Relaxed structures: GaAs/GaP on GaAs0.125P0.875(110)

Each layer is strained to the substrate's lattice, and an alloy is one quasirandom cell.

Bulk GaP, strained in its (110) plane (GaP), relaxed in r2SCAN+rVV10:
{"group": "Imm2", "cell": {"a": 3.834, "b": 3.862, "c": 5.462}, "sites": [["Ga", "2a", 0, 0, 0.2503], ["P", "2b", 0, 0.5, 0.4997]]}

A superlattice of the two layers (8 As, 16 Ga and 8 P atoms), relaxed in r2SCAN:
32
Lattice="3.8622 0 0 0 5.462 0 0 0 31.66" pbc="T T T"
Ga 0 0.052 0.995
As 1.931 4.085 1.019
As 0 1.355 3.05
Ga 1.931 2.774 3.062
Ga 0 0.039 5.094
As 1.931 4.087 5.103
As 0 1.355 7.136
Ga 1.931 2.769 7.142
Ga 0 0.039 9.178
As 1.931 4.087 9.184
As 0 1.358 11.218
Ga 1.931 2.772 11.227
Ga 0 0.045 13.259
As 1.931 4.088 13.272
As 0 1.355 15.304
Ga 1.931 2.784 15.328
P 1.931 4.088 17.283
Ga 0 5.429 17.304
P 0 1.354 19.203
Ga 1.931 2.709 19.193
P 1.931 4.085 21.111
Ga 0 5.445 21.119
P 0 1.355 23.036
Ga 1.931 2.716 23.031
P 1.931 4.085 24.949
Ga 0 5.446 24.954
P 0 1.352 26.873
Ga 1.931 2.712 26.865
P 1.931 4.083 28.78
Ga 0 5.438 28.79
P 0 1.355 30.7
Ga 1.931 2.696 30.68
